Relaxed structures: amorphous Ge23Te44Se33

A learned potential made each cell by melting and quenching, and DFT then relaxed it at 0 K.

A cell of the glass, with its volume free (23 Ge, 33 Se and 44 Te atoms), relaxed in r2SCAN+rVV10:
100
Lattice="15.0072 0 0 0 15.0072 0 0 0 15.0072" pbc="T T T"
Ge 6.072 12.241 0.003
Se 13.328 8.815 0.448
Se 9.555 9.09 0.71
Te 3.501 2.612 0.817
Te 0.69 10.989 1.237
Te 10.245 13.037 1.186
Te 11.962 6.881 1.375
Ge 4.512 0.273 1.501
Se 13.84 5.134 1.547
Te 14.451 0.839 1.749
Se 2.802 13.687 1.85
Se 6.889 11.432 2.04
Te 4.758 9.994 2.515
Te 10.935 3.596 2.578
Te 1.484 8.673 2.616
Te 11.58 11.263 2.797
Se 14.051 11.993 2.912
Se 8.307 6.575 3.008
Te 8.508 2.513 3.311
Se 5.343 0.369 3.734
Se 14.787 2.427 3.808
Se 11.857 14.999 3.866
Ge 3.586 13.765 4.085
Ge 12.441 2.295 4.304
Ge 7.619 4.714 4.383
Se 5.314 4.475 4.778
Te 4.644 11.516 4.881
Te 14.109 5.962 5.128
Ge 9.037 7.371 5.128
Se 11.138 8.504 5.089
Te 1.046 9.736 5.15
Se 1.739 14.333 5.472
Te 7.219 9.142 5.625
Te 3.289 8.198 5.66
Te 10.945 11.761 6.119
Ge 11.482 14.299 6.113
Se 8.803 5.37 6.401
Se 12.058 2.983 6.578
Ge 12.564 7.376 6.689
Te 9.48 0.761 6.905
Te 14.403 3.94 6.933
Te 4.982 1.366 7.171
Te 2.477 6.011 7.168
Te 5.2 5.571 7.293
Se 13.552 14.718 7.254
Ge 2.617 13.49 7.538
Te 5.227 13.641 7.525
Te 14.163 8.99 7.981
Se 1.862 11.301 8.164
Te 4.225 10.129 8.329
Te 7.287 8.871 8.368
Te 11.156 6.403 8.586
Te 10.512 11.679 8.872
Te 7.782 11.528 9.056
Ge 3.567 1.448 9.347
Se 1.78 14.86 9.288
Ge 10.231 0.584 9.376
Se 6.826 3.336 9.498
Ge 12.704 14.877 9.46
Se 2.484 3.508 9.624
Te 2.208 7.889 9.967
Te 12.564 8.388 10.215
Se 13.549 12.816 10.314
Te 10.39 2.973 10.388
Te 4.863 6.604 10.379
Te 8.184 14.465 10.565
Se 13.98 1.469 10.739
Te 7.879 5.609 10.66
Se 0.586 6.058 10.668
Ge 6.872 1.643 11.115
Te 4.583 10.003 11.123
Se 4.667 0.724 11.354
Ge 4.135 4.173 11.43
Te 9.259 8.264 11.593
Te 14.912 9.781 11.792
Ge 12.031 1.85 12.038
Te 3.478 12.344 12.044
Ge 2.063 5.319 12.467
Ge 12.692 13.104 12.52
Te 11.382 10.832 12.61
Se 12.94 6.185 12.707
Se 11.008 14.762 12.667
Ge 7.525 4.681 13.136
Se 0.495 3.404 13.25
Se 7.635 2.334 13.285
Se 7.586 11.578 13.267
Ge 14.436 7.918 13.524
Se 1.553 14.894 13.48
Ge 8.571 7.745 14.01
Se 11.99 2.758 14.219
Te 5.96 8.088 14.228
Ge 13.572 4.519 14.257
Te 14.616 13.485 14.347
Te 5.355 5.409 14.405
Te 1.786 7.101 14.353
Se 9.292 5.513 14.473
Te 3.747 11.085 14.531
Ge 9.615 11.172 14.486
Se 6.083 14.626 14.827
Ge 1.209 1.725 15.002

A cell of the glass, with its volume free (23 Ge, 33 Se and 44 Te atoms), relaxed in r2SCAN+rVV10:
100
Lattice="14.874 0 0 0 14.874 0 0 0 14.874" pbc="T T T"
Te 14.405 9.829 0.144
Se 6.542 7.039 0.215
Ge 1.113 0.669 0.564
Se 3.419 0.07 0.689
Se 5.775 3.265 0.66
Se 14.428 13.815 0.845
Te 13.325 4.354 0.983
Ge 7.153 5.082 1.442
Te 8.437 14.761 1.378
Se 3.362 10.936 1.458
Te 9.76 4.966 1.67
Ge 10.098 8.965 2.146
Ge 7.109 11.252 2.103
Te 2.366 4.894 2.386
Se 9.454 11.288 2.436
Te 1.721 9.215 2.468
Se 0.959 1.927 2.609
Ge 4.718 3.6 2.76
Te 3.825 7.31 2.833
Te 12.542 9.525 2.852
Ge 2.909 0.572 2.956
Se 6.482 9.197 3.097
Se 6.036 13.138 3.16
Te 14.046 7.079 3.289
Te 11.719 1.106 3.358
Ge 3.881 12.072 3.48
Te 9.565 6.809 3.666
Te 12.564 3.684 3.867
Te 6.332 5.3 3.913
Se 4.549 1.722 4.185
Te 12.751 12.418 4.315
Se 2.239 13.611 4.253
Te 8.285 2.191 4.881
Te 1.011 5.247 4.914
Ge 6.097 9.91 5.368
Se 3.847 10.674 5.402
Te 12.473 14.863 5.759
Te 3.459 6.89 5.886
Se 7.561 11.759 5.922
Te 9.623 4.173 6.222
Te 13.44 6.936 6.248
Se 8.746 0.234 6.435
Ge 12.642 10.858 6.405
Se 10.75 9.355 6.523
Se 5.966 7.883 6.564
Te 14.776 9.355 6.636
Te 12.26 3.337 6.816
Se 4.872 14.441 6.86
Ge 9.162 10.856 7.44
Te 0.578 3.144 7.489
Te 0.959 0.03 7.743
Te 3.9 3.297 7.719
Ge 6.802 0.508 7.859
Ge 3.386 0.801 8.267
Te 1.31 12.054 8.388
Se 10.161 12.789 8.446
Te 12.692 12.286 8.58
Te 2.355 6.869 8.658
Te 6.429 2.888 8.821
Te 3.895 11.215 8.753
Se 7.608 9.889 8.933
Te 13.684 6.122 9.141
Se 8.913 6.242 9.117
Se 7.376 13.859 9.636
Te 4.916 7.003 9.733
Te 0.729 2.872 10.234
Ge 8.857 8.375 10.204
Te 11.586 3.24 10.292
Te 9.496 1.42 10.378
Se 3.655 0.521 10.641
Ge 1.849 5.162 10.839
Te 11.161 9.35 10.827
Ge 10.247 5.386 10.902
Ge 12.122 6.956 11.014
Se 0.308 9.124 11.009
Ge 5.463 13.946 11.078
Te 4.662 11.471 11.378
Te 4.308 5.039 11.676
Te 12.891 14.755 11.708
Se 7.252 8.327 11.965
Ge 0.562 6.969 12.058
Se 1.217 12.634 12.38
Ge 10.405 0.098 12.451
Se 9.405 12.833 12.715
Se 8.958 4.88 12.867
Ge 1.093 10.304 12.945
Se 13.317 6.331 12.971
Se 6.145 0.102 13.131
Te 3.38 9.08 13.377
Se 0.562 1.875 13.464
Ge 14.03 13.164 13.459
Ge 8.399 7.098 13.619
Te 1.846 4.083 13.746
Te 12.358 11.276 13.865
Se 1.816 7.181 14.133
Ge 7.596 13.422 14.166
Te 10.495 8.369 14.508
Te 9.927 1.613 14.619
Se 6.581 11.312 14.633
Se 12.845 2.211 14.697

A cell of the glass, with its volume free (23 Ge, 33 Se and 44 Te atoms), relaxed in r2SCAN+rVV10:
100
Lattice="14.9192 0 0 0 14.9192 0 0 0 14.9192" pbc="T T T"
Se 7.554 5.549 0.256
Te 4.792 9.209 0.272
Te 13.987 2.032 0.486
Te 1.024 5.317 0.508
Te 6.643 1.727 0.612
Te 1.778 7.957 0.65
Ge 12.172 8.541 0.651
Ge 3.411 4.259 0.847
Ge 10.426 2.87 0.996
Te 8.581 9.624 1.014
Te 13.455 12.716 1.067
Te 2.639 11.417 1.208
Te 10.164 0.322 1.411
Ge 12.727 0.176 1.822
Te 1.035 13.68 1.849
Se 2.86 2.225 2.019
Te 12.624 3.884 1.96
Te 10.311 7.254 2.044
Te 8.317 3.921 2.141
Se 13.924 9.09 2.212
Se 5.724 8.804 2.632
Te 5.553 12.839 2.577
Se 4.64 5.276 2.652
Ge 4.358 3.131 3.611
Te 8.177 12.776 3.657
Ge 4.746 10.7 3.89
Se 6.267 1.731 4.029
Ge 12.574 9.532 4.114
Te 2.241 10.407 4.285
Te 13.328 0.156 4.424
Te 11.546 11.943 4.355
Se 10.947 7.815 4.463
Ge 0.789 12.889 4.532
Te 7.917 5.849 4.729
Te 0.005 2.35 4.839
Se 2.41 14.734 4.805
Te 10.418 1.972 5.303
Te 8.201 10.198 5.371
Te 12.905 4.118 5.522
Te 8.758 14.559 5.769
Se 3.634 3.345 5.867
Ge 8.827 3.905 6.242
Se 13.784 9.451 6.175
Ge 5.557 1.986 6.282
Te 5.696 10.844 6.28
Ge 12.434 11.354 6.748
Te 7.586 7.595 6.977
Te 3.737 7.327 7.15
Ge 2.805 14.649 7.143
Se 5.178 14.87 7.434
Se 13.611 13.287 7.465
Te 1.294 6.11 7.644
Se 7.167 3.046 7.713
Se 2.455 12.346 7.839
Te 10.194 7.401 7.865
Se 10.112 4.861 8.066
Te 13.468 4.133 8.405
Te 10.416 10.915 8.392
Se 2.164 1.583 8.566
Te 14.515 1.628 8.854
Ge 0.363 12.392 8.962
Se 0.087 10.064 9.34
Se 9.145 14.717 9.266
Se 4.54 4.411 9.354
Te 4.386 8.485 9.534
Te 2.088 4.548 9.875
Te 10.222 1.939 10.139
Ge 12.878 14.529 10.435
Se 3.684 14.078 10.636
Ge 5.214 6.264 10.725
Se 12.031 8.147 10.744
Te 11.474 11.967 10.734
Te 5.85 12.669 10.655
Te 7.819 5.94 10.927
Se 0.243 13.633 10.936
Se 6.351 1.801 11.049
Ge 13.324 10.11 11.034
Ge 7.529 14.658 11.017
Se 13.163 4.478 11.401
Se 0.805 7.198 11.631
Te 7.393 9.904 11.898
Ge 13.424 6.676 11.999
Ge 4.442 0.854 12.158
Se 3.104 10.173 12.372
Se 2.879 2.587 12.538
Ge 10.505 1.006 12.573
Se 4.093 6.294 12.801
Se 12.527 14.741 12.876
Se 8.745 14.363 13.041
Ge 1.175 8.938 13.147
Te 8.286 7.475 13.187
Se 14.196 10.424 13.251
Ge 7.158 3.526 13.443
Te 2.788 12.467 13.496
Se 10.341 3.189 13.557
Ge 4.611 4.046 13.588
Se 12.709 6.6 14.304
Te 6.761 11.238 14.251
Te 5.09 14.6 14.361
Te 10.869 10.6 14.577

A cell of the glass, with its volume free (23 Ge, 33 Se and 44 Te atoms), relaxed in r2SCAN+rVV10:
100
Lattice="14.9175 0 0 0 14.9175 0 0 0 14.9175" pbc="T T T"
Se 9.938 9.493 0
Te 14.22 9.48 0.013
Se 12.261 2.599 0.294
Te 3.649 9.392 0.578
Te 1.501 5.853 0.869
Se 6.883 7.171 0.881
Se 9.384 0.099 1.099
Ge 5.068 2.914 1.244
Se 5.57 14.374 1.159
Te 12.536 6.704 1.581
Ge 8.311 8.901 1.629
Te 6.985 11.156 1.643
Te 1.503 12.207 1.965
Ge 0.017 14.332 2.116
Te 0.473 3.074 2.389
Te 11.812 11.842 2.536
Se 4.766 4.754 2.706
Se 5.238 1.111 2.79
Se 12.615 14.234 2.822
Ge 6.874 5.891 2.91
Te 9 4.366 3.196
Ge 10.632 6.388 3.386
Se 1.075 0.904 3.63
Te 2.595 8.592 3.552
Te 8.359 12.225 3.735
Te 12.083 2.751 3.779
Se 9.325 8.416 3.751
Te 14.581 9.474 4.325
Te 0.764 4.749 4.531
Se 8.876 0.876 4.782
Te 3.586 10.771 4.884
Te 6.568 7.443 5.018
Te 12.063 10.734 5.073
Te 6.142 13.131 5.337
Ge 13.294 4.292 5.493
Te 1.165 12.285 5.512
Se 6.342 3.224 5.648
Te 11.868 6.471 5.683
Ge 10.746 1.86 5.831
Te 4.117 6.587 5.967
Te 3.832 1.045 6.268
Se 12.434 0.258 6.473
Ge 7.995 14.475 6.551
Te 0.565 9.127 6.953
Se 9.427 12.66 7.128
Ge 5.072 4.525 7.232
Te 1.996 14.135 7.392
Ge 7.718 2.925 7.577
Se 10.055 3.332 7.572
Te 0.883 6.482 7.557
Te 13.522 3.166 7.845
Se 10.747 8.792 7.797
Te 8.21 9.31 7.844
Te 3.064 3.058 8.048
Ge 11.249 13.854 8.013
Te 5.117 10.943 8.119
Te 13.115 11.959 8.256
Se 7.376 0.723 8.511
Se 6.778 4.612 8.961
Te 13.544 5.673 9.002
Te 3.165 9.474 9.403
Ge 11.656 10.025 9.582
Se 4.329 7.242 9.753
Te 4.38 14.688 9.88
Se 10.594 14.826 10.034
Se 14.317 13.307 10.164
Te 6.488 12.03 10.306
Ge 8.059 9.942 10.369
Te 9.638 6.463 10.631
Te 13.464 8.625 10.832
Se 10.149 10.865 11.144
Se 2.703 13.07 11.12
Te 1.175 1.563 11.319
Ge 12.627 14.614 11.261
Se 13.502 1.891 11.424
Te 1.546 4.26 11.547
Te 5.608 1.249 11.788
Te 7.681 7.884 11.98
Ge 11.668 7.142 12.133
Ge 4.114 7.479 12.127
Se 1.713 7.599 12.249
Se 12.869 5.088 12.41
Se 9.847 2.341 12.581
Se 7.475 14.585 12.683
Te 14.873 11.271 12.949
Te 4.906 9.802 12.962
Se 4.913 5.533 13.254
Te 3.663 13.401 13.467
Te 11.778 13.608 13.508
Ge 11.134 4.042 13.681
Ge 2.784 4.585 13.861
Ge 10.812 0.951 14.28
Ge 1.29 13.008 14.444
Se 9.449 5.536 14.476
Ge 10.955 7.394 14.524
Ge 1.525 8.145 14.569
Se 0.204 0.206 14.786
Se 3.187 2.435 14.782
Se 7.011 2.901 14.784
Ge 7.361 0.537 14.895

A cell of the glass, with its volume free (23 Ge, 33 Se and 44 Te atoms), relaxed in r2SCAN+rVV10:
100
Lattice="14.8613 0 0 0 14.8613 0 0 0 14.8613" pbc="T T T"
Te 12.498 1.422 0.153
Te 0.245 4.079 0.214
Te 5.011 5.593 0.211
Se 5.292 13.071 0.294
Te 1.209 9.954 0.353
Ge 9.426 9.56 0.53
Se 6.833 9.004 0.582
Se 8.863 11.996 0.572
Te 2.839 13.765 0.82
Te 11.826 13.644 0.905
Te 12.63 6.85 1.107
Te 0.145 1.457 1.264
Se 4.797 1.801 1.312
Te 8.834 3.075 1.362
Ge 6.284 3.653 1.476
Ge 5.475 7.53 1.98
Te 14.125 12.849 2.212
Te 2.744 11.412 2.311
Te 0.782 7.723 2.442
Te 9.624 5.513 2.653
Ge 8.201 12.343 2.793
Te 12.282 4.527 2.939
Se 7.462 14.596 3.088
Te 12.521 8.848 3.183
Te 9.761 9.08 3.173
Se 6.512 10.768 3.409
Se 7.027 6.647 3.615
Te 3.352 8.527 3.667
Ge 6.059 4.442 3.789
Te 3.56 4.707 4.425
Te 14.51 1.72 4.458
Se 9.828 12.315 4.533
Te 4.89 12.403 4.565
Te 0.455 5.872 4.726
Te 2.396 1.465 4.785
Te 13.544 13.317 4.875
Se 7.655 3.178 4.977
Ge 8.95 14.496 4.951
Se 10.6 1.302 5.443
Te 12.409 5.742 5.696
Te 12.795 10.752 5.712
Se 2.31 13.984 5.812
Se 0.439 10.027 5.874
Te 3.951 10.193 6.008
Te 9.677 6.234 6.278
Ge 0.354 7.742 6.598
Te 7.326 9.525 6.666
Ge 3.83 5.354 6.979
Se 7.677 14.695 6.977
Ge 6.879 3.531 7.198
Te 14.189 1.625 7.291
Te 9.939 8.801 7.283
Se 6.117 5.761 7.528
Ge 9.574 1.142 7.612
Te 4.901 1.877 7.6
Ge 1.019 14.581 7.739
Te 2.712 7.61 7.79
Se 13.326 7.289 7.902
Se 3.14 3.57 8.389
Se 8.867 3.245 8.507
Se 0.381 12.447 8.601
Te 4.875 12.957 8.759
Se 6.319 9.192 8.998
Se 9.039 11.885 9.034
Se 11.201 0.147 9.056
Se 2.249 0.479 9.684
Ge 6.772 11.429 9.708
Se 0.421 5.399 10.106
Te 8.843 6.62 10.165
Te 12.393 10.539 10.255
Ge 9.627 13.782 10.377
Se 7.628 0.195 10.492
Ge 1.017 13.519 10.662
Te 0.133 9.629 10.781
Se 4.058 6.259 11.348
Ge 4.533 13.078 11.326
Ge 14.398 7.159 11.431
Te 3.405 8.733 11.405
Se 12.1 6.722 11.557
Te 8.807 8.912 11.687
Ge 1.947 5.273 11.94
Te 13.941 14.607 11.904
Te 6.382 3.63 12.018
Se 2.448 12.096 11.98
Se 10.15 3.062 12.084
Ge 11.395 8.922 12.124
Se 6.341 11.694 12.059
Te 4.442 0.722 12.204
Ge 8.158 1.772 12.185
Ge 8.655 4.964 12.215
Se 10.343 13.225 12.549
Ge 12.672 12.311 12.623
Te 1.997 2.993 13.168
Se 0.802 6.753 13.453
Ge 6.892 7.322 13.534
Te 3.702 9.4 14.077
Se 8.952 6.163 14.226
Se 8.107 0.617 14.299
Ge 5.739 0.416 14.457
Te 12.274 9.589 14.489

A cell of the glass, with its volume free (23 Ge, 33 Se and 44 Te atoms), relaxed in r2SCAN+rVV10:
100
Lattice="15.0075 0 0 0 15.0075 0 0 0 15.0075" pbc="T T T"
Te 14.914 7.502 0.528
Se 13.56 10.991 0.973
Se 3.721 0.116 1.137
Ge 12.619 1.304 1.056
Se 6.899 2.245 1.091
Se 8.35 5.464 1.139
Se 10.197 1.279 1.365
Te 2.897 11.148 1.395
Se 5.974 8.139 1.523
Te 0.023 14.644 1.724
Te 2.922 3.198 1.815
Te 13.674 3.606 1.974
Se 7.106 13.331 1.99
Ge 5.882 0.351 2.11
Se 9.611 10.313 2.22
Ge 14.547 9.326 2.387
Ge 2.377 13.552 2.458
Ge 0.669 2.079 2.562
Ge 7.127 6.554 2.873
Te 1.978 5.489 3.013
Ge 6.937 3.024 3.344
Se 1.593 9.663 3.485
Se 12.424 12.775 3.49
Ge 10.132 1.453 3.697
Ge 11.36 10.692 3.808
Se 5.671 4.934 3.87
Se 12.882 8.855 4.046
Ge 8.454 9.752 4.207
Se 5.798 1.162 4.345
Se 9.031 3.465 4.345
Se 6.262 10.681 4.314
Se 8.393 7.413 4.699
Te 12.527 1.357 4.755
Se 9.109 14.561 4.75
Se 1.091 1.913 4.949
Te 3.053 13.124 4.963
Ge 1.545 4.208 5.249
Ge 11.392 14.053 5.223
Te 0.632 11.867 5.271
Se 4.297 7.657 5.448
Se 10.031 10.583 5.799
Te 14.294 5.227 6.156
Ge 5.523 9.521 6.278
Te 0.545 7.632 6.668
Te 14.692 14.067 6.93
Te 6.124 13.95 7.088
Te 3.244 4.214 7.212
Se 3.806 10.728 7.343
Ge 3.162 6.782 7.369
Te 10.951 6.611 7.615
Te 12.139 13.26 7.594
Te 11.151 2.427 7.657
Te 8.202 1.815 7.834
Te 7.617 9.027 7.755
Te 13.066 9.991 8.346
Te 7.217 4.679 8.368
Te 8.867 13.991 8.615
Ge 5.156 12.129 8.699
Te 5.431 1.126 8.753
Se 14.882 8.239 9.07
Se 11.043 8.725 9.15
Se 3.219 7.739 9.446
Te 9.389 5.656 9.671
Te 1.533 1.17 9.869
Te 6.852 10.578 9.929
Te 13.744 4.924 9.988
Te 1.739 11.222 10.106
Te 13.925 2.026 10.15
Te 10.389 2.52 10.36
Te 3.518 13.276 10.38
Te 13.7 13.421 10.775
Te 5.638 7.416 10.903
Te 10.331 14.829 10.85
Te 6.194 3.035 11.121
Se 10.051 11.331 11.052
Se 2.646 4.777 11.164
Ge 2.448 2.533 11.959
Ge 4.85 5.17 11.957
Ge 12.164 11.785 12.13
Se 13.608 9.883 12.27
Te 1.908 9.847 12.54
Te 14.036 5.752 12.573
Te 7.936 7.236 12.657
Ge 14.174 1.492 12.808
Te 4.638 1.516 12.891
Te 4.624 9.912 12.929
Ge 9.206 12.236 13.111
Se 7.77 14.141 13.074
Te 14.885 14.004 13.203
Te 11.875 2.187 13.64
Se 0.942 2.678 13.808
Te 11.635 5.687 13.923
Te 4.087 12.476 14.107
Se 11.298 12.696 14.17
Se 4.736 5.325 14.331
Se 10.989 8.197 14.314
Se 7.761 10.728 14.26
Ge 13.169 9.129 14.507
Ge 6.63 12.789 14.729
Ge 6.697 6.597 14.805
